Relaxed crystal structures

Rb2KScBr6 (Fm-3m), relaxed in r2SCAN+rVV10:
{"group": "Fm-3m", "cell": {"a": 11.31}, "sites": [["Rb", "8c", 0.25, 0.25, 0.25], ["K", "4a", 0, 0, 0], ["Sc", "4b", 0.5, 0.5, 0.5], ["Br", "24e", 0.2678, 0, 0]]}

KTaB2O6 (Pmn21), relaxed in r2SCAN+rVV10:
{"group": "Pmn2_1", "cell": {"a": 7.391, "b": 3.901, "c": 9.159}, "sites": [["K", "2a", 0, 0.468, 0.635], ["Ta", "2a", 0, 0.2019, 0.0306], ["B", "4b", 0.1667, -0.0155, 0.3196], ["O", "2a", 0, 0.6738, 1.0312], ["O", "2a", 0, 0.9575, 0.3916], ["O", "4b", 0.1847, 0.1505, 0.1906], ["O", "4b", 0.3085, 0.8262, 0.3841]]}

KScOF2 (P4/mmm), relaxed in r2SCAN+rVV10:
{"group": "P4/mmm", "cell": {"a": 4.185, "c": 3.987}, "sites": [["K", "1d", 0.5, 0.5, 0.5], ["Sc", "1a", 0, 0, 0], ["O", "1b", 0, 0, 0.5], ["F", "2f", 0, 0.5, 0]]}

KWO2N (Pbcm), relaxed in r2SCAN+rVV10:
{"group": "Pbcm", "cell": {"a": 5.423, "b": 10.677, "c": 5.81}, "sites": [["K", "4d", 0.9518, 0.3899, 0.25], ["W", "4d", 0.4812, 0.1563, 0.25], ["O", "4d", 0.1555, 0.1428, 0.25], ["O", "4d", 0.6214, 0.0074, 0.25], ["N", "4c", 0.5893, 0.25, 0]]}

KMoO2N (Pbcm), relaxed in r2SCAN+rVV10:
{"group": "Pbcm", "cell": {"a": 5.386, "b": 10.705, "c": 5.771}, "sites": [["K", "4d", 0.9492, 0.3898, 0.25], ["Mo", "4d", 0.4786, 0.1561, 0.25], ["O", "4d", 0.1528, 0.1429, 0.25], ["O", "4d", 0.6205, 0.0092, 0.25], ["N", "4c", 0.5873, 0.25, 0]]}

KWO2N (C2/c), relaxed in r2SCAN+rVV10:
{"group": "C2/c", "cell": {"a": 11.456, "b": 10.716, "c": 5.973, "beta": 102.21}, "sites": [["K", "4e", 0, 0.9082, 0.25], ["K", "4e", 0, 0.3116, 0.25], ["W", "8f", 0.2886, 0.087, 0.2397], ["O", "8f", 0.1319, 0.105, 0.1802], ["O", "8f", 0.3578, 0.2312, 0.3192], ["N", "8f", 0.3386, 0.0227, -0.0161]]}

KTiO2F (Pmma), relaxed in r2SCAN+rVV10:
{"group": "Pmma", "cell": {"a": 5.641, "b": 3.767, "c": 5.725}, "sites": [["K", "2f", 0.25, 0.5, 0.7289], ["Ti", "2e", 0.25, 0, 0.212], ["O", "2a", 0, 0, 0], ["O", "2f", 0.25, 0.5, 0.2582], ["F", "2c", 0, 0, 0.5]]}

KWO2N (Pma2), relaxed in r2SCAN+rVV10:
{"group": "Pma2", "cell": {"a": 5.508, "b": 5.536, "c": 4.054}, "sites": [["K", "2c", 0.25, 0.7374, 0.52], ["W", "2c", 0.25, 0.2352, 0.0417], ["N", "2a", 0, 0, -0.0008], ["O", "2b", 0, 0.5, -0.007], ["O", "2c", 0.25, 0.2527, 0.49]]}
